Relaxed structures from a DFT study of a vacancy of S in WS2 (P63/mmc); 2H polytype, at the measured lattice

They can include metastable forms, forms that only their symmetry keeps from distorting, and reference structures, such as a clean host or a free molecule. Many lattices were held, and may come from another functional. Learned potentials proposed many of the starting structures, and made any amorphous part.

A supercell with the defect (79 S and 40 W atoms), relaxed in r2SCAN:
119
Lattice="6.306 -10.9223 0 3.153 0 12.323 -11.0355 -8.1917 0" pbc="T T T"
S -0.007 -12.744 1.425
S -3.15 -18.198 1.539
S -4.731 -15.471 1.529
S -1.557 -15.469 1.508
S -6.304 -12.74 1.538
S -3.143 -12.723 1.507
S 3.13 -12.724 1.503
S -7.888 -10.008 1.543
S -4.736 -10.011 1.541
S -1.595 -10.034 1.505
S 1.577 -10.036 1.503
S 4.725 -10.012 1.534
S -6.311 -7.28 1.541
S -3.168 -7.286 1.534
S -0.008 -7.285 1.522
S 3.149 -7.289 1.532
S -4.76 -4.55 1.506
S -1.586 -4.55 1.523
S 1.574 -4.549 1.534
S -0.01 -1.812 1.536
W -0.004 -14.485 3.035
W -1.515 -11.869 3.034
W 1.503 -11.871 3.032
W -4.731 -17.289 3.1
W -1.57 -17.276 3.102
W -6.307 -14.565 3.098
W -3.131 -14.547 3.075
W -7.884 -11.833 3.104
W -4.716 -11.831 3.101
W 4.704 -11.83 3.096
W -9.468 -9.095 3.107
W -6.309 -9.099 3.11
W -3.152 -9.113 3.099
W -0.007 -9.131 3.069
W 3.139 -9.118 3.094
W -4.741 -6.359 3.1
W -1.588 -6.374 3.09
W 1.569 -6.379 3.092
W -3.185 -3.626 3.07
W -0.012 -3.638 3.094
S -1.539 -15.397 4.638
S -3.072 -12.742 4.636
S 3.062 -12.743 4.632
S -1.539 -10.08 4.634
S 1.527 -10.083 4.631
S -0.01 -7.306 4.645
S -4.773 -4.479 4.635
S -1.605 -4.543 4.646
S -3.152 -18.187 4.668
S -4.712 -15.459 4.653
S -6.296 -12.746 4.666
S -7.89 -10.012 4.672
S -4.723 -10.016 4.671
S 4.717 -10.013 4.663
S -6.308 -7.269 4.672
S -3.156 -7.28 4.662
S 3.142 -7.295 4.659
S 1.565 -4.557 4.66
S -0.024 -1.82 4.664
S -1.575 -17.292 7.675
S -3.15 -14.562 7.676
S 0 -14.559 7.675
S 3.152 -14.563 7.672
S -4.726 -11.834 7.676
S -1.572 -11.836 7.676
S 1.573 -11.835 7.674
S 4.729 -11.833 7.672
S -6.304 -9.103 7.676
S -3.151 -9.104 7.674
S 0.001 -9.104 7.673
S 3.153 -9.103 7.672
S 6.308 -9.101 7.674
S -4.729 -6.371 7.673
S -1.575 -6.372 7.672
S 1.578 -6.372 7.674
S 4.732 -6.371 7.675
S 0.002 -3.641 7.673
S 3.155 -3.641 7.676
S 1.579 -0.91 7.675
W -1.575 -15.473 9.242
W 1.577 -15.473 9.24
W -3.15 -12.743 9.243
W 0.001 -12.743 9.246
W 3.153 -12.743 9.239
W -4.727 -10.013 9.242
W -1.575 -10.013 9.241
W 1.577 -10.013 9.239
W 4.73 -10.012 9.238
W 7.884 -10.012 9.241
W -6.304 -7.282 9.241
W -3.152 -7.282 9.239
W 0.001 -7.282 9.24
W 3.154 -7.282 9.24
W 6.308 -7.281 9.242
W -1.576 -4.552 9.238
W 1.578 -4.552 9.241
W 4.732 -4.552 9.242
W 0.001 -1.821 9.239
W 3.155 -1.821 9.242
S -1.574 -17.294 10.809
S -3.151 -14.564 10.81
S 0.002 -14.565 10.81
S 3.155 -14.564 10.804
S -4.727 -11.832 10.81
S -1.575 -11.831 10.811
S 1.579 -11.831 10.807
S 4.731 -11.832 10.804
S -6.304 -9.102 10.809
S -3.151 -9.101 10.808
S 0.002 -9.102 10.807
S 3.155 -9.102 10.806
S 6.307 -9.103 10.807
S -4.727 -6.372 10.807
S -1.575 -6.372 10.806
S 1.578 -6.372 10.807
S 4.731 -6.372 10.808
S 0.001 -3.641 10.806
S 3.155 -3.641 10.809
S 1.577 -0.91 10.807
